Relaxed point defects in Cu2CdSnTeSe3 (Cm)

Each is one defect in a periodic cell, named by the atoms that it adds and removes. Nearby atoms may have rearranged, and its site needn't be the most stable one. Unless it was free, the lattice is the bulk crystal's, which may come from another functional.

Sn in place of one Te atom (Cd6Cu12Se18Sn7Te5, charge -2), loosely relaxed in r2SCAN+rVV10:
48
Lattice="-4.1415 -8.3652 5.8175 4.1415 -8.3652 -5.8175 8.4361 -4.1826 5.8178" pbc="T T T"
Sn 2.085 -8.413 -2.918
Se 4.176 -12.455 -1.279
Sn 4.055 -8.429 -0.939
Cu 8.392 -10.39 -0.102
Cu 4.611 -6.022 -0.072
Cu 4.161 -14.485 -0.03
Cu 0.044 -10.374 -0.038
Cu 0.028 -1.923 0.087
Cu 4.282 -10.622 0.188
Se 2.443 -6.679 0.655
Se 6.27 -14.736 1.138
Se 10.428 -14.57 1.181
Se 2.074 -14.545 1.226
Se 2.127 -10.556 1.182
Se 10.42 -10.553 1.216
Se 6.395 -10.426 1.253
Se 6.499 -6.33 1.296
Se 2.035 -1.905 1.417
Sn 1.786 -4.37 2.505
Cd 6.272 -12.623 2.719
Cd 2.225 -8.363 2.668
Sn 6.213 -16.721 2.804
Sn 1.924 -12.509 2.843
Cd -1.941 -4.136 2.794
Sn 6.283 -8.398 2.878
Cd 1.974 -16.474 3.044
Se 8.322 -12.659 4.331
Te 0.058 -8.307 4.448
Te 4.013 -4.176 4.36
Te 8.397 -16.763 4.485
Se 4.253 -16.708 4.468
Te 4.149 -12.541 4.516
Se 4.233 -8.366 4.454
Se -0.016 -12.404 4.585
Te 8.427 -8.359 4.64
Cu 8.522 -10.703 5.682
Cu 4.224 -6.321 5.725
Cu 4.4 -14.742 5.812
Cu 4.304 -10.335 5.843
Cu 8.398 -18.925 5.865
Cu -0.058 -10.408 5.973
Se 6.442 -10.512 7.012
Se 2.158 -10.392 7.029
Se 6.434 -14.616 7.082
Cd 6.42 -16.815 8.628
Sn 6.276 -12.537 8.633
Cd 2.169 -12.508 8.672
Se 4.286 -12.528 10.294

Sn in place of one Te atom (Cd6Cu12Se18Sn7Te5, charge -1, atomic moments summing to 0.7 μB), loosely relaxed in r2SCAN+rVV10:
48
Lattice="-4.1415 -8.3652 5.8175 4.1415 -8.3652 -5.8175 8.4361 -4.1826 5.8178" pbc="T T T"
Sn 2.089 -8.406 -2.922
Cd 6.16 -8.238 -2.804
Se 4.148 -12.438 -1.327
Sn 4.082 -8.368 -0.929
Cu 8.39 -10.372 -0.082
Cu 4.112 -14.435 -0.011
Cu 4.579 -5.953 0.034
Cu 0.016 -1.93 0.056
Cu 4.262 -10.646 0.199
Se 2.408 -6.633 0.763
Se 6.251 -14.724 1.131
Se 10.429 -14.556 1.173
Se 2.098 -10.557 1.2
Se 10.426 -10.56 1.21
Se 6.374 -10.402 1.241
Se 2.048 -14.599 1.254
Se 6.503 -6.322 1.313
Se 2.061 -1.97 1.333
Sn 1.841 -4.356 2.531
Cd 6.293 -12.614 2.714
Cd 2.23 -8.391 2.728
Sn 6.215 -16.717 2.791
Sn 1.998 -12.55 2.835
Sn 6.278 -8.39 2.894
Se 8.335 -12.649 4.331
Te 4.02 -4.165 4.38
Te 8.387 -16.759 4.48
Se 4.26 -16.71 4.466
Te 4.173 -12.544 4.527
Se 0.02 -12.437 4.504
Se 4.24 -8.364 4.481
Te 0.04 -8.274 4.472
Te 8.435 -8.368 4.629
Cu 8.525 -10.703 5.69
Cu 4.215 -6.314 5.737
Cu 4.389 -14.75 5.817
Cu 8.465 -14.555 5.769
Cu 4.31 -10.34 5.849
Cu 8.394 -18.919 5.851
Cu -0.021 -10.435 5.893
Se 6.444 -10.526 7.008
Se 2.161 -10.392 7.017
Se 6.429 -14.614 7.074
Cd 6.398 -16.81 8.599
Sn 6.273 -12.544 8.633
Cd 6.441 -8.323 8.568
Cd 2.173 -12.487 8.677
Se 4.285 -12.523 10.29

Sn in place of one Cu atom (Cd6Cu11Se18Sn7Te6, charge +3), loosely relaxed in r2SCAN+rVV10:
48
Lattice="-4.1415 -8.3652 5.8175 4.1415 -8.3652 -5.8175 8.4361 -4.1826 5.8178" pbc="T T T"
Cd 6.318 -8.522 -2.93
Se 4.196 -12.526 -1.345
Te 4.152 -8.331 -1.231
Cu 8.354 -10.338 -0.053
Sn 0.012 -14.727 -0.008
Cu 4.255 -14.518 -0.048
Cu 4.22 -10.561 0
Cu 0.021 -6.408 0.013
Cu 0.027 -10.267 0.106
Cu 4.214 -6.137 0.06
Cu 0.005 -2.037 0.059
Se 6.305 -14.688 1.194
Se 10.461 -14.589 1.182
Se 2.133 -10.504 1.204
Se 6.308 -10.401 1.2
Se 6.311 -6.361 1.199
Se 2.103 -6.22 1.206
Se 2.106 -2.177 1.22
Se 2.26 -14.596 1.342
Se 10.339 -10.492 1.333
Sn 6.112 -16.757 2.726
Cd -1.853 -4.218 2.681
Cd 6.37 -12.531 2.76
Sn 6.226 -8.376 2.815
Cd 2.199 -8.341 2.781
Sn 2.041 -4.214 2.821
Sn 10.436 -12.677 2.906
Cd -1.999 -12.417 2.884
Sn 2.028 -12.42 2.907
Te 8.417 -16.542 4.389
Se 4.257 -16.703 4.502
Se 0.042 -12.552 4.516
Te 4.223 -12.562 4.529
Se 8.405 -12.559 4.467
Se 4.242 -8.363 4.453
Te 8.372 -8.386 4.536
Te 4.191 -4.192 4.534
Te 0.027 -8.385 4.551
Cu 4.244 -14.735 5.832
Cu 4.274 -10.343 5.759
Cu 4.234 -6.402 5.794
Cu 0.064 -10.579 5.854
Se 6.335 -14.586 7.015
Se 6.341 -10.522 6.965
Se 2.195 -10.413 6.975
Cd 2.091 -12.557 8.497
Sn 6.412 -12.53 8.561
Se 4.277 -12.704 10.173

Sn in place of one Cu atom (Cd6Cu11Se18Sn7Te6, charge +1), loosely relaxed in r2SCAN+rVV10:
48
Lattice="-4.1415 -8.3652 5.8175 4.1415 -8.3652 -5.8175 8.4361 -4.1826 5.8178" pbc="T T T"
Te 4.147 -8.29 -1.391
Se 4.254 -12.484 -1.338
Cu 4.122 -10.464 -0.058
Cu 8.12 -10.311 -0.137
Cu 4.557 -14.463 -0.042
Cu 0.016 -10.536 0.04
Cu 4.164 -6.141 -0.036
Cu 0.05 -2.017 0.015
Sn -0.012 -15.358 0.415
Se 6.247 -6.422 1.13
Se 2.093 -10.421 1.224
Se 6.156 -10.425 1.221
Se 2.088 -6.163 1.169
Se 2.149 -2.07 1.181
Se 6.506 -14.725 1.294
Se 10.551 -14.589 1.256
Se 2.557 -14.369 1.321
Se 10.002 -10.457 1.374
Cd 2.254 -16.63 2.747
Cd 6.357 -12.543 2.809
Sn 6.221 -8.384 2.806
Cd 2.189 -8.263 2.78
Sn 2.039 -4.125 2.765
Sn 6.242 -16.785 2.859
Sn 10.292 -12.576 2.875
Cd -2.032 -12.467 2.877
Sn 2.138 -12.385 2.89
Cd -1.98 -4.195 2.868
Se 0.079 -12.521 4.448
Se 4.242 -8.309 4.447
Se 4.241 -16.665 4.487
Te -0.003 -8.295 4.528
Te 4.196 -4.173 4.474
Te 8.404 -16.972 4.637
Se 8.37 -12.7 4.556
Te 4.252 -12.488 4.636
Te 8.345 -8.429 4.569
Cu 8.438 -10.668 5.793
Cu 0.078 -10.528 5.755
Cu 4.305 -10.247 5.827
Cu 4.386 -6.356 5.801
Cu 4.252 -14.722 5.874
Se 6.362 -14.613 7.017
Se 6.376 -10.454 7.033
Se 2.177 -10.342 6.955
Cd 2.042 -12.56 8.348
Sn 6.366 -12.533 8.54
Se 4.199 -12.881 9.885

Sn in place of one Cd atom (Cd5Cu12Se18Sn7Te6, charge +2), relaxed in r2SCAN+rVV10:
48
Lattice="-4.1415 -8.3652 5.8175 4.1415 -8.3652 -5.8175 8.4361 -4.1826 5.8178" pbc="T T T"
Se 4.175 -12.534 -1.327
Te 4.129 -8.356 -1.299
Cu 0.03 -14.753 -0.015
Cu 4.202 -14.531 0.002
Cu 4.223 -10.553 0.029
Cu 0.014 -10.324 0.002
Cu 8.391 -10.323 0.003
Cu -0.003 -6.384 0.008
Cu 4.216 -6.154 0.013
Cu 0.018 -1.971 0.003
Se 6.305 -14.692 1.21
Se 2.107 -14.626 1.237
Se 10.498 -14.606 1.194
Se 2.102 -10.523 1.192
Se 10.504 -10.493 1.177
Se 6.311 -10.374 1.237
Se 6.286 -6.338 1.229
Se 2.101 -6.209 1.191
Se 2.099 -2.122 1.235
Sn 10.362 -12.55 2.735
Sn 2.209 -16.744 2.811
Sn 6.293 -16.749 2.755
Cd 6.403 -12.542 2.784
Cd 2.204 -8.362 2.776
Sn 2.06 -12.49 2.876
Sn 6.243 -8.35 2.852
Sn 2.049 -4.247 2.875
Se 4.249 -16.704 4.471
Te 8.392 -16.718 4.543
Se 0.034 -12.546 4.474
Te 4.233 -12.545 4.544
Se 8.463 -12.535 4.478
Te 0.007 -8.358 4.496
Se 4.238 -8.364 4.468
Te 8.417 -8.359 4.539
Te 4.227 -4.171 4.545
Cu 0.041 -10.549 5.809
Cu 4.261 -10.335 5.821
Cu 4.254 -6.389 5.811
Cu 4.237 -14.738 5.856
Se 6.355 -14.587 7.01
Se 6.346 -10.515 7.02
Se 2.152 -10.421 7.004
Cd 6.424 -16.719 8.589
Cd 2.251 -12.548 8.598
Sn 6.268 -12.548 8.615
Cd 6.43 -8.382 8.597
Se 4.297 -12.549 10.278

Cd in place of one Cu atom (Cd13Cu23Se36Sn12Te12, charge +1), relaxed in r2SCAN+rVV10:
96
Lattice="-12.6287 0 -5.8178 -0.102 8.3652 -11.6352 -0.102 -8.3652 -11.6352" pbc="T T T"
Cd -10.619 -0.08 -26.245
Se -8.567 -0.001 -24.587
Te -4.443 -0.015 -24.564
Cu -12.776 -2.195 -23.265
Cu -8.577 -1.989 -23.258
Cu -8.593 1.986 -23.257
Se -6.485 -2.156 -22.059
Se -10.677 -2.011 -22.07
Se -10.687 2.032 -22.06
Se -6.521 2.142 -22.037
Cd -10.499 -4.181 -20.565
Cd -6.411 -0.018 -20.49
Cd -10.584 4.176 -20.496
Sn -2.384 -0.061 -20.396
Sn -10.737 0.007 -20.444
Se -8.528 -4.168 -18.807
Se -12.737 0.031 -18.81
Se -4.375 -0.007 -18.776
Se -8.548 4.183 -18.797
Te -4.373 -4.18 -18.744
Te -8.58 0.01 -18.731
Te -0.203 0.016 -18.725
Te -4.417 4.181 -18.712
Cd -12.722 -6.393 -17.468
Cu -8.44 -6.155 -17.492
Cu -8.526 -2.188 -17.449
Cu -4.349 -1.989 -17.44
Cu -12.723 -1.894 -17.403
Cu -12.726 1.983 -17.433
Cu -4.347 1.977 -17.434
Cu -8.538 2.208 -17.44
Cu -0.158 2.204 -17.423
Cu -8.529 6.16 -17.446
Cu -12.716 6.313 -17.408
Se -10.621 -2.145 -16.25
Se -2.249 -2.149 -16.256
Se -6.388 -6.334 -16.245
Se -6.439 -2.035 -16.231
Se -6.444 2.026 -16.24
Se -2.254 2.149 -16.231
Se -10.631 2.152 -16.234
Se -10.619 6.207 -16.235
Se -6.441 6.34 -16.233
Se -10.439 -6.218 -16.115
Cd -6.348 -4.187 -14.684
Sn -2.365 -4.181 -14.665
Cd -10.527 0.006 -14.675
Cd -2.158 -0.006 -14.681
Cd -6.337 4.176 -14.684
Sn -10.672 -4.12 -14.582
Sn -6.496 0 -14.626
Sn -10.681 4.173 -14.621
Sn -2.313 4.178 -14.621
Te -0.125 -3.984 -13.06
Se -12.676 -4.192 -12.963
Se -4.306 -4.179 -12.965
Se -8.485 0.002 -12.982
Se -12.677 4.194 -12.985
Se -4.301 4.172 -12.976
Te -8.501 -4.178 -12.903
Te -4.331 -0.001 -12.922
Te -8.514 4.188 -12.926
Te -0.136 4.155 -12.928
Cu -4.377 -6.179 -11.664
Cu -12.665 2.204 -11.655
Cu -12.671 -2.196 -11.635
Cu -4.291 -2.194 -11.623
Cu -8.47 -1.972 -11.63
Cu -8.474 1.988 -11.64
Cu -4.294 2.194 -11.625
Cu -4.292 6.152 -11.629
Se -10.576 2.033 -10.452
Se -6.383 -2.148 -10.421
Se -10.567 -2.046 -10.44
Se -2.197 -2.023 -10.409
Se -2.197 2.027 -10.429
Se -6.388 2.148 -10.419
Se -2.196 6.326 -10.425
Se -2.374 -6.317 -10.295
Sn -10.572 -0.01 -8.867
Cd -6.281 -0.002 -8.866
Cd -2.092 4.163 -8.861
Sn -6.456 -4.178 -8.808
Cd -2.12 -4.108 -8.785
Sn -2.253 0.013 -8.807
Sn -6.427 4.18 -8.815
Se -4.244 -0.011 -7.168
Te -8.459 -0.004 -7.099
Te -0.085 -0.002 -7.111
Cu -4.249 -1.978 -5.804
Cu -4.212 1.976 -5.835
Se -2.145 -2.185 -4.636
Se -2.122 2.155 -4.627
Cd -2.136 -0.021 -3.125
Sn -6.398 0.004 -2.994
Se -0.015 -0.201 -1.491

Cu in place of one Cd atom (Cd11Cu25Se36Sn12Te12, charge -1), relaxed in r2SCAN+rVV10:
96
Lattice="-12.6287 0 -5.8178 -0.102 8.3652 -11.6352 -0.102 -8.3652 -11.6352" pbc="T T T"
Cu -10.63 -0.009 -26.296
Sn -6.693 -0.001 -26.248
Te -12.637 0.013 -24.68
Se -8.764 -0.006 -24.733
Te -4.484 0.004 -24.574
Cu -12.764 -2.134 -23.323
Cu -8.597 -1.922 -23.304
Cu -8.592 1.924 -23.328
Cu -12.75 2.156 -23.311
Se -6.508 -2.145 -22.076
Se -10.682 -2.028 -22.055
Se -10.667 2.029 -22.064
Se -6.509 2.141 -22.073
Cd -10.594 -4.178 -20.497
Cd -6.367 -0.004 -20.499
Cd -10.595 4.169 -20.497
Sn -10.738 0.002 -20.448
Sn -2.282 0.003 -20.419
Se -8.56 -4.203 -18.779
Se -12.732 0 -18.794
Se -4.319 0.002 -18.805
Se -8.56 4.201 -18.782
Te -4.394 4.188 -18.752
Te -4.391 -4.182 -18.747
Te -8.566 0.005 -18.747
Cu -12.659 -6.4 -17.386
Cu -8.604 -6.174 -17.402
Cu -8.538 -2.203 -17.448
Cu -12.725 -1.995 -17.448
Cu -4.338 -1.978 -17.447
Cu -12.72 1.998 -17.449
Cu -4.334 1.988 -17.449
Cu -8.542 2.21 -17.443
Cu -8.598 6.17 -17.401
Cu -12.661 6.402 -17.389
Se -2.222 -2.142 -16.267
Se -2.217 2.146 -16.259
Se -6.458 -6.346 -16.245
Se -10.632 -2.18 -16.23
Se -6.438 -2.036 -16.233
Se -6.436 2.035 -16.243
Se -10.632 2.179 -16.217
Se -6.453 6.339 -16.236
Se -10.621 -6.405 -16.105
Se -10.62 6.399 -16.117
Sn -10.695 -4.271 -14.661
Cd -6.354 -4.204 -14.678
Cd -10.545 -0.008 -14.693
Cd -2.142 -0.002 -14.696
Cd -6.355 4.19 -14.673
Sn -10.69 4.275 -14.655
Sn -2.293 -4.166 -14.629
Sn -6.506 0.001 -14.633
Sn -2.294 4.172 -14.63
Se -12.675 -4.189 -12.988
Se -4.296 -4.185 -12.986
Se -8.498 -0.003 -12.984
Se -12.676 4.199 -12.988
Se -4.296 4.187 -12.984
Te -8.539 -4.192 -12.931
Te -0.131 -4.21 -12.902
Te -4.33 0.004 -12.935
Te -8.538 4.196 -12.923
Te -0.131 4.214 -12.901
Cu -4.295 -6.17 -11.625
Cu -12.675 -2.203 -11.636
Cu -4.288 -2.199 -11.633
Cu -8.487 -1.994 -11.635
Cu -8.483 1.991 -11.636
Cu -12.678 2.217 -11.634
Cu -4.292 2.204 -11.629
Cu -4.293 6.176 -11.629
Se -2.188 -6.348 -10.429
Se -6.389 -2.156 -10.429
Se -10.583 -2.032 -10.42
Se -2.194 -2.035 -10.415
Se -10.582 2.032 -10.429
Se -2.193 2.038 -10.423
Se -6.388 2.153 -10.418
Se -2.187 6.349 -10.421
Cd -2.095 -4.207 -8.863
Cd -6.308 -0.008 -8.86
Cd -2.097 4.2 -8.862
Sn -6.474 -4.193 -8.815
Sn -10.657 0.003 -8.808
Sn -2.262 0.004 -8.812
Sn -6.471 4.193 -8.809
Se -4.253 0.001 -7.16
Te -8.488 -0.002 -7.102
Te -0.094 0.008 -7.109
Cu -4.248 -1.982 -5.803
Cu -4.246 1.983 -5.8
Se -2.144 -2.156 -4.607
Se -2.144 2.154 -4.595
Cd -2.067 -0.008 -3.03
Se -0.014 -0.001 -1.339

One Cu vacancy (Cd12Cu23Se36Sn12Te12, charge -1), loosely relaxed in r2SCAN+rVV10:
95
Lattice="-12.6287 0 -5.8178 -0.102 8.3652 -11.6352 -0.102 -8.3652 -11.6352" pbc="T T T"
Cd -10.66 0.075 -26.377
Se -8.625 -0.013 -24.634
Te -4.425 0.023 -24.551
Cu -12.776 -2.21 -23.26
Cu -8.594 -1.987 -23.261
Cu -8.59 1.968 -23.272
Cu -12.778 2.183 -23.29
Se -6.487 -2.147 -22.069
Se -10.69 2.016 -22.065
Se -10.685 -2.071 -22.028
Se -6.505 2.15 -22.046
Sn -10.751 -0.016 -20.452
Cd -6.391 -0.006 -20.492
Sn -2.374 0.026 -20.473
Cd -10.599 4.162 -20.494
Cd -10.681 -4.209 -20.412
Se -8.547 -4.198 -18.791
Se -12.734 -0.051 -18.795
Se -4.349 -0.015 -18.793
Te -0.196 -0.023 -18.764
Se -8.546 4.187 -18.795
Te -4.367 4.184 -18.755
Te -4.39 -4.19 -18.749
Te -8.582 -0.006 -18.748
Cu -12.718 -2.102 -17.526
Cu -12.724 1.946 -17.456
Cu -4.337 1.982 -17.454
Cu -8.539 6.183 -17.451
Cu -8.548 -6.158 -17.379
Cu -8.54 -2.211 -17.446
Cu -4.342 -1.997 -17.442
Cu -8.538 2.198 -17.448
Se -10.674 -6.154 -16.282
Se -10.648 6.227 -16.259
Se -6.426 -6.347 -16.239
Se -10.638 -2.152 -16.236
Se -2.246 -2.164 -16.233
Se -6.442 -2.037 -16.235
Se -6.437 2.029 -16.244
Se -2.24 2.145 -16.24
Se -10.634 2.152 -16.234
Se -6.44 6.325 -16.235
Cd -6.333 -4.196 -14.676
Cd -10.547 -0.012 -14.681
Cd -2.149 -0.013 -14.683
Cd -6.356 4.176 -14.673
Sn -10.665 -4.205 -14.64
Sn -2.257 -4.178 -14.584
Sn -6.504 -0.002 -14.629
Sn -10.709 4.203 -14.64
Sn -2.308 4.181 -14.634
Se -12.68 -4.192 -13.006
Se -4.298 -4.199 -12.983
Se -8.496 -0.001 -12.98
Se -4.302 4.187 -12.983
Te -8.517 -4.179 -12.916
Te -4.335 -0.002 -12.926
Te -8.54 4.175 -12.924
Te -0.152 4.168 -12.92
Te -0.183 -4.397 -12.806
Cu -0.105 6.431 -11.709
Cu -4.272 -6.151 -11.557
Cu -12.673 -2.222 -11.63
Cu -4.285 -2.211 -11.632
Cu -8.485 -1.98 -11.623
Cu -8.488 1.978 -11.617
Cu -4.291 2.203 -11.629
Cu -4.279 6.18 -11.631
Se -2.143 -6.389 -10.481
Se -6.383 -2.149 -10.419
Se -2.178 -2.056 -10.432
Se -10.578 -2.045 -10.41
Se -10.58 2.02 -10.404
Se -2.192 2.012 -10.422
Se -6.386 2.154 -10.417
Se -2.179 6.328 -10.42
Cd -2.099 -4.273 -8.919
Cd -2.104 4.176 -8.871
Sn -6.449 -4.181 -8.806
Sn -10.683 -0.016 -8.789
Cd -6.296 -0.003 -8.847
Sn -2.25 -0.031 -8.818
Sn -6.468 4.192 -8.812
Se -4.239 -0.004 -7.161
Se -0.064 4.167 -7.16
Te -8.487 0.022 -7.11
Te -0.094 -0.004 -7.095
Se -12.601 0.104 -7.126
Cu -4.24 -1.987 -5.809
Cu -4.229 1.98 -5.807
Cu -0.054 2.195 -5.789
Se -2.144 -2.144 -4.596
Se -2.151 2.156 -4.575
Sn -6.403 -0.007 -2.986
Cd -1.984 -0.007 -2.995
